Relaxed structures from a DFT study of O at the coincidence interface of Mo(110) with β-Si3N4(0001)

They can include metastable forms and reference structures, such as a clean host or a free molecule. Learned potentials proposed many of the starting structures, and made any amorphous part.

A periodic cell (Mo90N64OSi48), relaxed in r2SCAN with the first 43 atoms held:
203
Lattice="0 7.7175 0 -13.6428 0 0 -1.589 -1.1952 25.0863" pbc="T T T"
Mo -8.42 0.877 0.298
Mo -11.044 1.123 0.42
Mo -5.679 1.087 0.377
Mo -12.134 3.573 0.398
Mo -6.43 3.648 0.365
Mo -1.152 3.65 0.389
Mo -9.145 3.692 0.401
Mo -12.894 6.326 0.419
Mo -1.97 6.362 0.403
Mo -0.095 1.065 0.539
Mo -3.803 3.901 0.468
Mo -4.747 6.328 0.488
Mo -2.956 1.171 0.599
Mo -10.226 6.048 0.669
Mo -7.429 6.262 0.733
N -11.529 1.501 22.033
N -2.222 1.028 22.066
N -6.637 1.457 22.091
Si -14.833 2.458 22.116
N -9.056 4.964 22.099
N -4.761 5.199 22.065
N -13.46 5.405 22.12
Si -10.848 -0.092 22.189
Si -8.401 1.648 22.213
Si -4.013 3.615 22.18
N -2.261 3.849 22.215
Si -1.586 5.47 22.223
Si -7.99 6.339 22.232
N -9.079 0.025 22.329
N -4.514 -0.034 23.431
Si -12.052 2.371 23.426
N -13.751 2.521 23.428
Si -2.784 0.249 23.51
Si -5.623 1.343 23.496
Si -12.49 5.491 23.542
Si -5.175 6.053 23.508
N -11.491 -0.788 23.635
N -8.998 2.539 23.582
N -4.45 2.666 23.573
N -11.335 4.028 23.596
Si -9.538 4.213 23.588
N -6.906 6.341 23.62
N -2.11 6.243 23.74
Mo -10.154 2.362 2.571
Mo -7.408 2.406 2.595
Mo -1.968 2.451 2.649
Mo -0.166 4.981 2.596
Mo -11.98 7.521 2.637
Mo -6.498 -0.099 2.71
Mo -12.901 2.397 2.689
Mo -4.7 2.445 2.666
Mo -11.08 4.914 2.679
Mo -8.311 4.93 2.739
Mo -5.592 4.974 2.713
Mo -2.878 5.017 2.669
Mo -1.068 7.542 2.664
Mo -9.248 7.554 2.673
Mo -3.807 7.561 2.673
Mo -13.796 1.125 4.877
Mo -11.068 1.111 4.883
Mo -8.35 1.123 4.87
Mo -5.6 1.134 4.874
Mo -2.873 1.127 4.893
Mo -11.986 3.675 4.883
Mo -9.25 3.676 4.875
Mo -6.51 3.69 4.896
Mo -3.771 3.705 4.893
Mo -1.06 3.707 4.892
Mo -12.888 6.259 4.874
Mo -10.17 6.263 4.885
Mo -7.429 6.271 4.902
Mo -4.702 6.267 4.9
Mo -1.964 6.273 4.893
Mo -11.983 -0.161 7.106
Mo -9.245 -0.153 7.094
Mo -3.765 -0.151 7.11
Mo -1.056 -0.152 7.116
Mo -6.51 -0.148 7.113
Mo -12.89 2.417 7.111
Mo -10.154 2.408 7.09
Mo -7.414 2.434 7.085
Mo -4.68 2.431 7.094
Mo -1.962 2.426 7.114
Mo -13.794 4.985 7.13
Mo -11.077 4.976 7.1
Mo -8.347 4.992 7.09
Mo -5.583 5.001 7.119
Mo -2.865 5.006 7.13
Mo -11.073 1.139 9.305
Mo -5.593 1.123 9.254
Mo -2.878 1.12 9.337
Mo -8.313 1.151 9.3
Mo -9.254 3.682 9.292
Mo -6.528 3.746 9.273
Mo -3.755 3.732 9.346
Mo -10.159 6.245 9.323
Mo -12.878 6.271 9.317
Mo -7.428 6.276 9.317
Mo -13.817 1.18 9.353
Mo -11.954 3.675 9.359
Mo -1.065 3.722 9.378
Mo -4.714 6.273 9.384
Mo -1.978 6.291 9.39
Mo -9.213 -0.114 11.349
Mo -4.728 2.508 11.329
Mo -1.044 -0.161 11.543
Mo -12.023 -0.128 11.457
Mo -6.343 0.089 11.54
Mo -7.398 2.463 11.471
Mo -8.416 4.789 11.53
Mo -13.604 4.991 11.483
Mo -10.985 5.027 11.545
Mo -3.764 -0.024 11.642
Mo -10.191 2.339 11.585
Mo -12.895 2.376 11.578
Mo -5.599 5.052 11.578
Mo -2.066 2.308 11.711
Mo -2.875 5.025 11.652
O -7.111 6.164 12.557
N -2.38 0.685 13.116
N -11.543 1.402 13.35
N -2.355 3.671 13.353
N -6.785 1.357 13.452
Si -4.105 3.535 13.5
N -4.664 5.195 13.513
Si -1.337 6.116 13.468
Si -10.9 -0.314 13.552
N -9.138 -0.076 13.614
Si -8.519 1.584 13.567
Si -14.303 3.358 13.589
N -9.135 4.932 13.585
N -13.657 5.006 13.784
Si -8.119 6.266 13.85
N -4.615 0.014 14.754
Si -2.858 0.258 14.791
Si -5.705 1.406 14.839
Si -12.054 2.205 14.855
N -11.378 3.829 14.869
Si -9.635 4.027 14.946
Si -5.24 6.092 14.892
N -8.937 2.431 15.023
N -13.792 2.455 14.971
N -4.61 2.771 14.973
Si -12.437 5.207 15.012
N -2.037 6.444 14.993
N -11.436 6.644 15.017
N -7.009 6.256 15.123
N -2.336 1.084 16.277
N -11.602 1.379 16.339
Si -1.233 2.45 16.326
N -2.272 3.878 16.282
Si -10.866 -0.213 16.429
N -9.102 -0.038 16.423
N -6.634 1.43 16.354
Si -8.389 1.584 16.429
Si -4.039 3.661 16.36
N -9.12 4.869 16.414
N -13.433 5.298 16.444
N -4.76 5.271 16.365
Si -1.554 5.49 16.374
Si -8.044 6.266 16.513
N -4.57 0.011 17.75
Si -2.812 0.211 17.741
Si -5.617 1.43 17.778
Si -12.122 2.252 17.764
N -13.89 2.4 17.776
N -4.549 2.835 17.809
N -11.401 3.862 17.811
Si -9.637 4.04 17.847
Si -5.271 6.112 17.806
N -2.05 6.334 17.817
N -8.878 2.448 17.86
Si -12.441 5.287 17.864
N -7.039 6.265 17.909
N -11.372 6.69 17.876
N -2.29 1.029 19.201
N -11.61 1.428 19.213
N -6.601 1.46 19.233
Si -1.231 2.441 19.218
N -2.272 3.864 19.238
N -4.784 5.258 19.239
Si -10.846 -0.162 19.297
N -9.086 0.01 19.336
Si -8.365 1.62 19.302
Si -4.029 3.665 19.256
N -9.107 4.897 19.271
N -13.438 5.339 19.289
Si -1.567 5.48 19.276
Si -8.042 6.304 19.335
Si -2.8 0.19 20.648
Si -12.106 2.315 20.625
N -13.87 2.445 20.64
N -4.561 0.002 20.68
Si -5.606 1.426 20.666
N -8.867 2.477 20.733
N -4.521 2.809 20.694
N -11.387 3.925 20.719
Si -9.612 4.079 20.717
Si -12.431 5.347 20.711
Si -5.274 6.104 20.677
N -7.033 6.307 20.75
N -2.075 6.305 20.731
N -11.362 -0.97 20.751

A periodic cell (Mo90N64OSi48), relaxed in r2SCAN with the first 43 atoms held:
203
Lattice="0 7.7175 0 -13.6428 0 0 -1.589 -1.1952 25.0863" pbc="T T T"
Mo -8.42 0.877 0.298
Mo -11.044 1.123 0.42
Mo -5.679 1.087 0.377
Mo -12.134 3.573 0.398
Mo -6.43 3.648 0.365
Mo -1.152 3.65 0.389
Mo -9.145 3.692 0.401
Mo -12.894 6.326 0.419
Mo -1.97 6.362 0.403
Mo -0.095 1.065 0.539
Mo -3.803 3.901 0.468
Mo -4.747 6.328 0.488
Mo -2.956 1.171 0.599
Mo -10.226 6.048 0.669
Mo -7.429 6.262 0.733
N -11.529 1.501 22.033
N -2.222 1.028 22.066
N -6.637 1.457 22.091
Si -14.833 2.458 22.116
N -9.056 4.964 22.099
N -4.761 5.199 22.065
N -13.46 5.405 22.12
Si -10.848 -0.092 22.189
Si -8.401 1.648 22.213
Si -4.013 3.615 22.18
N -2.261 3.849 22.215
Si -1.586 5.47 22.223
Si -7.99 6.339 22.232
N -9.079 0.025 22.329
N -4.514 -0.034 23.431
Si -12.052 2.371 23.426
N -13.751 2.521 23.428
Si -2.784 0.249 23.51
Si -5.623 1.343 23.496
Si -12.49 5.491 23.542
Si -5.175 6.053 23.508
N -11.491 -0.788 23.635
N -8.998 2.539 23.582
N -4.45 2.666 23.573
N -11.335 4.028 23.596
Si -9.538 4.213 23.588
N -6.906 6.341 23.62
N -2.11 6.243 23.74
Mo -10.165 2.346 2.571
Mo -7.422 2.388 2.596
Mo -0.183 4.967 2.591
Mo -11.994 7.505 2.635
Mo -6.51 -0.116 2.715
Mo -12.917 2.382 2.691
Mo -4.716 2.429 2.668
Mo -1.988 2.439 2.651
Mo -11.092 4.897 2.675
Mo -8.321 4.913 2.736
Mo -5.607 4.957 2.714
Mo -2.897 5.003 2.672
Mo -9.26 7.535 2.676
Mo -3.825 7.547 2.672
Mo -1.087 7.527 2.664
Mo -13.832 1.099 4.87
Mo -11.091 1.077 4.877
Mo -8.369 1.09 4.87
Mo -5.627 1.104 4.881
Mo -2.908 1.105 4.897
Mo -12.013 3.645 4.868
Mo -9.272 3.642 4.874
Mo -6.533 3.656 4.9
Mo -3.809 3.679 4.898
Mo -1.094 3.685 4.892
Mo -12.915 6.233 4.868
Mo -10.189 6.229 4.881
Mo -7.452 6.236 4.907
Mo -4.731 6.24 4.907
Mo -2 6.248 4.89
Mo -12.026 -0.205 7.083
Mo -9.277 -0.207 7.095
Mo -6.544 -0.203 7.134
Mo -3.82 -0.192 7.126
Mo -1.115 -0.196 7.11
Mo -12.932 2.37 7.094
Mo -10.187 2.355 7.076
Mo -7.451 2.371 7.098
Mo -4.728 2.384 7.118
Mo -2.03 2.392 7.107
Mo -13.843 4.938 7.107
Mo -11.112 4.931 7.086
Mo -8.372 4.931 7.097
Mo -5.626 4.953 7.137
Mo -2.921 4.964 7.143
Mo -5.664 1.032 9.303
Mo -13.912 1.149 9.294
Mo -11.107 1.06 9.303
Mo -8.37 1.067 9.321
Mo -11.996 3.596 9.305
Mo -9.27 3.623 9.288
Mo -6.563 3.668 9.298
Mo -12.942 6.231 9.287
Mo -10.182 6.175 9.285
Mo -7.469 6.193 9.34
Mo -2.951 1.073 9.366
Mo -3.832 3.669 9.397
Mo -1.131 3.672 9.356
Mo -4.768 6.222 9.43
Mo -2.058 6.249 9.39
Mo -12.201 -0.127 11.333
Mo -9.209 -0.255 11.407
Mo -4.811 2.39 11.411
Mo -11.061 4.803 11.425
Mo -13.685 4.919 11.408
Mo -1.092 -0.184 11.523
Mo -12.951 2.324 11.537
Mo -7.47 2.378 11.451
Mo -6.523 -0.123 11.62
Mo -10.261 2.326 11.576
Mo -8.355 4.787 11.596
Mo -5.705 5.053 11.645
Mo -2.113 2.277 11.722
Mo -2.893 4.991 11.661
Mo -3.817 -0.083 11.767
O -11.012 6.513 12.565
N -2.349 0.679 13.122
N -11.478 1.393 13.449
N -6.712 1.352 13.427
N -2.325 3.655 13.371
Si -4.073 3.524 13.507
N -4.639 5.187 13.497
Si -1.287 6.11 13.457
Si -8.448 1.627 13.582
Si -14.261 3.362 13.576
N -8.895 4.946 13.584
Si -7.896 6.357 13.588
N -9.075 -0.013 13.679
Si -10.786 -0.16 13.802
N -13.595 5.019 13.763
N -4.547 0.023 14.719
Si -2.795 0.259 14.797
Si -5.653 1.404 14.835
N -11.291 3.887 14.839
Si -11.984 2.264 14.891
Si -9.528 4.091 14.918
Si -5.194 6.107 14.872
N -13.729 2.497 14.982
N -8.867 2.479 15.023
N -4.575 2.776 14.983
Si -12.39 5.231 15.02
N -6.935 6.32 15.031
N -1.987 6.441 14.986
N -11.416 6.69 15.114
N -2.281 1.091 16.276
N -6.593 1.436 16.343
Si -1.186 2.469 16.329
N -2.239 3.886 16.287
N -9.07 0.003 16.43
N -11.549 1.43 16.378
Si -8.347 1.616 16.428
Si -4.006 3.675 16.364
N -9.065 4.913 16.397
N -13.398 5.304 16.445
N -4.726 5.285 16.353
Si -1.518 5.494 16.374
Si -7.994 6.311 16.425
Si -10.83 -0.172 16.506
N -4.536 0.022 17.736
Si -2.778 0.22 17.739
Si -5.587 1.439 17.774
Si -12.088 2.29 17.79
N -13.858 2.422 17.788
N -4.524 2.847 17.807
N -11.363 3.897 17.809
Si -9.594 4.077 17.827
Si -5.25 6.126 17.791
N -2.022 6.342 17.813
N -8.838 2.483 17.854
Si -12.415 5.307 17.873
N -7.015 6.294 17.863
N -11.354 6.715 17.916
N -2.269 1.036 19.201
N -11.585 1.452 19.231
N -6.581 1.468 19.226
Si -14.858 2.453 19.221
N -2.259 3.873 19.24
N -4.775 5.268 19.232
Si -10.825 -0.139 19.325
N -9.067 0.032 19.334
Si -8.344 1.64 19.296
Si -4.017 3.675 19.257
N -9.083 4.918 19.264
N -13.424 5.347 19.29
Si -1.552 5.486 19.276
Si -8.018 6.325 19.305
Si -2.792 0.194 20.645
Si -12.098 2.33 20.636
N -13.861 2.454 20.646
N -4.553 0.006 20.676
Si -5.599 1.429 20.666
N -8.854 2.488 20.729
N -4.514 2.814 20.692
N -11.376 3.938 20.719
Si -9.598 4.091 20.707
Si -12.424 5.353 20.715
Si -5.27 6.108 20.674
N -7.027 6.315 20.74
N -2.068 6.308 20.729
N -11.355 -0.963 20.759

A periodic cell (Mo90N64OSi48), relaxed in r2SCAN with the first 43 atoms held:
203
Lattice="0 7.7175 0 -13.6428 0 0 -1.589 -1.1952 25.0863" pbc="T T T"
Mo -8.42 0.877 0.298
Mo -11.044 1.123 0.42
Mo -5.679 1.087 0.377
Mo -12.134 3.573 0.398
Mo -6.43 3.648 0.365
Mo -1.152 3.65 0.389
Mo -9.145 3.692 0.401
Mo -12.894 6.326 0.419
Mo -1.97 6.362 0.403
Mo -0.095 1.065 0.539
Mo -3.803 3.901 0.468
Mo -4.747 6.328 0.488
Mo -2.956 1.171 0.599
Mo -10.226 6.048 0.669
Mo -7.429 6.262 0.733
N -11.529 1.501 22.033
N -2.222 1.028 22.066
N -6.637 1.457 22.091
Si -14.833 2.458 22.116
N -9.056 4.964 22.099
N -4.761 5.199 22.065
N -13.46 5.405 22.12
Si -10.848 -0.092 22.189
Si -8.401 1.648 22.213
Si -4.013 3.615 22.18
N -2.261 3.849 22.215
Si -1.586 5.47 22.223
Si -7.99 6.339 22.232
N -9.079 0.025 22.329
N -4.514 -0.034 23.431
Si -12.052 2.371 23.426
N -13.751 2.521 23.428
Si -2.784 0.249 23.51
Si -5.623 1.343 23.496
Si -12.49 5.491 23.542
Si -5.175 6.053 23.508
N -11.491 -0.788 23.635
N -8.998 2.539 23.582
N -4.45 2.666 23.573
N -11.335 4.028 23.596
Si -9.538 4.213 23.588
N -6.906 6.341 23.62
N -2.11 6.243 23.74
Mo -10.16 2.353 2.578
Mo -7.415 2.397 2.6
Mo -0.174 4.971 2.604
Mo -11.987 7.511 2.644
Mo -6.506 -0.109 2.719
Mo -12.908 2.39 2.698
Mo -4.708 2.436 2.673
Mo -1.977 2.442 2.657
Mo -11.085 4.908 2.682
Mo -8.319 4.921 2.744
Mo -5.6 4.965 2.723
Mo -2.887 5.008 2.676
Mo -9.254 7.544 2.683
Mo -1.075 7.534 2.67
Mo -3.814 7.553 2.68
Mo -13.812 1.11 4.889
Mo -11.078 1.094 4.896
Mo -8.365 1.104 4.885
Mo -5.616 1.119 4.887
Mo -2.888 1.114 4.907
Mo -11.999 3.659 4.895
Mo -9.26 3.66 4.887
Mo -6.525 3.673 4.907
Mo -3.788 3.689 4.908
Mo -1.075 3.695 4.905
Mo -12.899 6.247 4.889
Mo -10.181 6.245 4.901
Mo -7.443 6.253 4.918
Mo -4.715 6.252 4.911
Mo -1.978 6.258 4.908
Mo -12.005 -0.182 7.13
Mo -9.264 -0.18 7.119
Mo -6.53 -0.177 7.14
Mo -3.797 -0.173 7.134
Mo -1.078 -0.175 7.133
Mo -12.9 2.394 7.116
Mo -10.176 2.382 7.107
Mo -7.437 2.4 7.113
Mo -4.706 2.407 7.115
Mo -1.986 2.402 7.139
Mo -13.811 4.958 7.144
Mo -11.091 4.957 7.125
Mo -8.368 4.963 7.119
Mo -5.606 4.974 7.137
Mo -2.891 4.986 7.148
Mo -11.083 1.114 9.34
Mo -8.347 1.111 9.322
Mo -5.643 1.059 9.307
Mo -2.931 1.094 9.349
Mo -9.254 3.67 9.327
Mo -6.546 3.697 9.291
Mo -7.438 6.232 9.348
Mo -13.833 1.139 9.393
Mo -11.957 3.646 9.366
Mo -3.799 3.709 9.39
Mo -1.094 3.683 9.365
Mo -12.911 6.245 9.351
Mo -10.193 6.225 9.365
Mo -4.738 6.244 9.425
Mo -2.014 6.271 9.409
Mo -9.208 -0.161 11.401
Mo -4.787 2.44 11.368
Mo -1.143 -0.086 11.534
Mo -7.424 2.414 11.49
Mo -13.628 4.873 11.451
Mo -12.11 -0.264 11.588
Mo -6.489 -0.088 11.62
Mo -10.205 2.324 11.582
Mo -12.885 2.383 11.56
Mo -8.329 4.836 11.556
Mo -10.984 4.993 11.586
Mo -3.843 -0.04 11.722
Mo -2.092 2.321 11.706
Mo -5.666 5.04 11.651
Mo -2.843 5.043 11.672
N -2.452 0.717 13.108
O -13.591 -0.318 13.203
N -11.482 1.452 13.347
N -6.766 1.32 13.445
N -2.368 3.678 13.35
Si -4.11 3.532 13.498
N -9.117 4.967 13.526
N -4.661 5.202 13.498
Si -1.106 6.22 13.546
Si -10.868 -0.284 13.604
Si -8.5 1.585 13.583
Si -14.325 3.34 13.6
Si -7.998 6.318 13.575
N -9.142 -0.049 13.66
N -13.616 4.943 13.788
N -4.596 0.01 14.742
Si -2.845 0.258 14.791
Si -5.69 1.398 14.839
Si -12.025 2.22 14.851
N -11.333 3.838 14.863
Si -9.589 4.064 14.909
Si -5.243 6.096 14.868
N -13.772 2.456 14.973
N -8.89 2.467 15.013
N -4.609 2.774 14.971
Si -12.399 5.196 15.02
N -6.999 6.256 14.992
N -1.988 6.463 14.985
N -11.407 6.638 15.04
N -2.329 1.093 16.276
N -11.58 1.391 16.338
N -6.617 1.426 16.348
Si -1.217 2.454 16.326
N -2.261 3.885 16.275
N -4.758 5.278 16.345
Si -10.842 -0.204 16.435
N -9.084 -0.014 16.409
Si -8.371 1.601 16.422
Si -4.03 3.669 16.355
N -9.096 4.891 16.381
N -13.414 5.296 16.441
Si -1.535 5.495 16.368
Si -8.027 6.287 16.413
N -4.558 0.014 17.743
Si -2.801 0.215 17.739
Si -5.605 1.432 17.774
Si -12.104 2.263 17.761
N -13.877 2.406 17.777
N -8.858 2.468 17.85
N -4.541 2.842 17.803
N -11.382 3.875 17.801
Si -9.615 4.061 17.82
Si -5.271 6.118 17.787
N -7.036 6.278 17.847
N -2.039 6.338 17.811
Si -12.425 5.296 17.863
N -11.357 6.7 17.879
N -2.282 1.032 19.2
N -11.599 1.438 19.213
N -6.593 1.463 19.228
Si -1.223 2.445 19.216
N -2.267 3.868 19.236
N -4.787 5.263 19.228
Si -10.835 -0.152 19.298
N -9.076 0.022 19.325
Si -8.357 1.631 19.293
Si -4.026 3.671 19.252
N -9.095 4.907 19.256
N -13.429 5.345 19.285
Si -1.559 5.483 19.273
Si -8.03 6.315 19.296
Si -2.797 0.191 20.645
Si -12.1 2.321 20.624
N -13.865 2.449 20.642
N -11.357 -0.965 20.75
N -4.558 0.003 20.678
Si -5.604 1.427 20.664
N -8.86 2.482 20.729
N -4.518 2.813 20.691
N -11.38 3.932 20.716
Si -9.603 4.087 20.705
Si -12.427 5.351 20.709
Si -5.276 6.105 20.67
N -7.034 6.31 20.733
N -2.071 6.306 20.729

A periodic cell (Mo90N64OSi48), relaxed in r2SCAN with the first 43 atoms held:
203
Lattice="0 7.7175 0 -13.6428 0 0 -1.589 -1.1952 25.0863" pbc="T T T"
Mo -8.42 0.877 0.298
Mo -11.044 1.123 0.42
Mo -5.679 1.087 0.377
Mo -12.134 3.573 0.398
Mo -6.43 3.648 0.365
Mo -1.152 3.65 0.389
Mo -9.145 3.692 0.401
Mo -12.894 6.326 0.419
Mo -1.97 6.362 0.403
Mo -0.095 1.065 0.539
Mo -3.803 3.901 0.468
Mo -4.747 6.328 0.488
Mo -2.956 1.171 0.599
Mo -10.226 6.048 0.669
Mo -7.429 6.262 0.733
N -11.529 1.501 22.033
N -2.222 1.028 22.066
N -6.637 1.457 22.091
Si -14.833 2.458 22.116
N -9.056 4.964 22.099
N -4.761 5.199 22.065
N -13.46 5.405 22.12
Si -10.848 -0.092 22.189
Si -8.401 1.648 22.213
Si -4.013 3.615 22.18
N -2.261 3.849 22.215
Si -1.586 5.47 22.223
Si -7.99 6.339 22.232
N -9.079 0.025 22.329
N -4.514 -0.034 23.431
Si -12.052 2.371 23.426
N -13.751 2.521 23.428
Si -2.784 0.249 23.51
Si -5.623 1.343 23.496
Si -12.49 5.491 23.542
Si -5.175 6.053 23.508
N -11.491 -0.788 23.635
N -8.998 2.539 23.582
N -4.45 2.666 23.573
N -11.335 4.028 23.596
Si -9.538 4.213 23.588
N -6.906 6.341 23.62
N -2.11 6.243 23.74
Mo -10.161 2.339 2.573
Mo -7.417 2.382 2.6
Mo -0.179 4.957 2.599
Mo -11.993 7.499 2.639
Mo -6.506 -0.123 2.719
Mo -12.912 2.375 2.698
Mo -4.709 2.423 2.674
Mo -1.981 2.429 2.658
Mo -11.089 4.893 2.677
Mo -8.318 4.905 2.737
Mo -5.602 4.95 2.719
Mo -2.889 4.994 2.678
Mo -9.258 7.529 2.682
Mo -3.818 7.539 2.677
Mo -1.08 7.52 2.67
Mo -13.821 1.081 4.888
Mo -11.088 1.066 4.891
Mo -8.367 1.08 4.877
Mo -5.619 1.091 4.886
Mo -2.893 1.089 4.91
Mo -12.004 3.626 4.881
Mo -9.267 3.63 4.878
Mo -6.526 3.644 4.902
Mo -3.796 3.659 4.905
Mo -1.083 3.664 4.906
Mo -12.907 6.217 4.885
Mo -10.185 6.216 4.888
Mo -7.448 6.227 4.911
Mo -4.719 6.226 4.913
Mo -1.988 6.23 4.9
Mo -12.014 -0.232 7.107
Mo -9.274 -0.219 7.106
Mo -6.539 -0.209 7.13
Mo -3.804 -0.207 7.136
Mo -1.094 -0.212 7.132
Mo -12.919 2.34 7.118
Mo -10.183 2.34 7.097
Mo -7.443 2.362 7.105
Mo -4.711 2.366 7.123
Mo -2.001 2.36 7.142
Mo -13.826 4.908 7.122
Mo -11.099 4.905 7.106
Mo -8.364 4.917 7.094
Mo -5.616 4.941 7.131
Mo -2.895 4.945 7.154
Mo -5.652 1.025 9.313
Mo -11.115 1.066 9.33
Mo -8.359 1.069 9.318
Mo -9.266 3.621 9.313
Mo -6.563 3.663 9.29
Mo -12.938 6.167 9.293
Mo -10.157 6.15 9.297
Mo -7.457 6.2 9.332
Mo -2.926 1.04 9.402
Mo -13.867 1.069 9.384
Mo -11.983 3.591 9.354
Mo -3.827 3.648 9.377
Mo -1.087 3.604 9.398
Mo -4.772 6.215 9.409
Mo -2.042 6.202 9.384
Mo -11.994 -0.401 11.348
Mo -9.239 -0.191 11.411
Mo -4.783 2.421 11.393
Mo -13.623 4.86 11.446
Mo -7.437 2.406 11.484
Mo -11.048 4.884 11.54
Mo -2.936 4.995 11.536
Mo -1.127 -0.224 11.618
Mo -6.531 -0.089 11.617
Mo -10.23 2.279 11.578
Mo -8.362 4.825 11.566
Mo -5.717 5.042 11.633
Mo -12.893 2.164 11.738
Mo -3.828 -0.075 11.768
Mo -2.148 2.319 11.764
O -13.292 0.365 12.748
N -2.378 0.719 13.139
N -6.775 1.361 13.443
N -2.304 3.896 13.428
Si -10.937 -0.072 13.539
N -11.312 1.681 13.488
Si -4.083 3.572 13.497
N -9.047 4.992 13.533
N -4.713 5.209 13.488
Si -1.596 5.74 13.507
N -9.163 -0.001 13.648
Si -8.516 1.637 13.596
Si -14.22 3.329 13.59
Si -8.001 6.383 13.58
N -13.652 5.034 13.743
N -4.587 0.037 14.71
Si -2.818 0.255 14.792
Si -5.68 1.427 14.826
Si -11.956 2.382 14.929
N -11.336 4.014 14.89
Si -9.58 4.146 14.922
Si -5.254 6.125 14.867
N -13.725 2.531 15.025
N -8.882 2.543 15.024
N -4.573 2.793 14.962
Si -12.444 5.352 14.979
N -7 6.323 15
N -2.098 6.397 14.998
N -11.481 6.807 14.974
N -2.284 1.081 16.272
N -6.607 1.465 16.339
Si -1.199 2.472 16.346
N -2.258 3.889 16.306
N -4.773 5.292 16.341
Si -10.851 -0.121 16.405
N -9.085 0.047 16.396
N -11.537 1.496 16.378
Si -8.365 1.66 16.419
Si -4.028 3.689 16.36
N -9.094 4.957 16.397
N -13.429 5.377 16.427
Si -1.55 5.506 16.396
Si -8.028 6.351 16.42
N -4.553 0.033 17.732
Si -2.796 0.229 17.741
Si -5.602 1.452 17.77
Si -12.096 2.318 17.796
N -13.87 2.433 17.8
N -4.534 2.856 17.803
N -11.383 3.93 17.817
Si -9.615 4.108 17.825
Si -12.428 5.351 17.845
Si -5.273 6.138 17.786
N -2.053 6.348 17.83
N -11.363 6.758 17.847
N -8.845 2.517 17.854
N -7.035 6.321 17.853
N -2.28 1.044 19.203
N -11.59 1.468 19.227
N -6.59 1.479 19.224
Si -1.224 2.46 19.228
N -2.266 3.881 19.249
N -4.792 5.274 19.225
Si -10.834 -0.125 19.287
N -9.075 0.049 19.318
Si -8.354 1.658 19.289
Si -4.025 3.684 19.255
N -9.096 4.938 19.266
N -13.428 5.373 19.277
Si -1.558 5.495 19.282
Si -8.03 6.343 19.301
Si -2.798 0.197 20.646
Si -12.099 2.335 20.636
N -13.864 2.459 20.649
N -11.356 -0.951 20.738
N -4.559 0.01 20.675
Si -5.605 1.434 20.662
N -8.857 2.495 20.731
N -4.519 2.819 20.69
N -11.381 3.944 20.723
Si -9.604 4.098 20.705
Si -12.426 5.365 20.704
Si -5.276 6.111 20.672
N -7.033 6.322 20.737
N -2.073 6.312 20.735
